Relaxed structures: Tl3Cl2I

In Tl3Cl2I, every Tl atom was replaced by K, In or Cs. Each began in the structure of Tl3Cl2I, and the atoms and the lattice relaxed within its symmetry.

K3Cl2I (P-6m2), relaxed in PBE (VASP):
{"group": "P-6m2", "cell": {"a": 4.557, "c": 12.33}, "sites": [["Cl", "2h", "1/3", "2/3", 0.3407], ["I", "1a", 0, 0, 0], ["K", "1f", "2/3", "1/3", 0.5], ["K", "2i", "2/3", "1/3", 0.1867]]}

K3Cl2I (P-6m2), held on the lattice of Tl3Cl2I, relaxed in PBE (VASP):
{"group": "P-6m2", "cell": {"a": 4.595, "c": 12.405}, "sites": [["Cl", "2h", "1/3", "2/3", 0.3405], ["I", "1a", 0, 0, 0], ["K", "1f", "2/3", "1/3", 0.5], ["K", "2i", "2/3", "1/3", 0.1863]]}
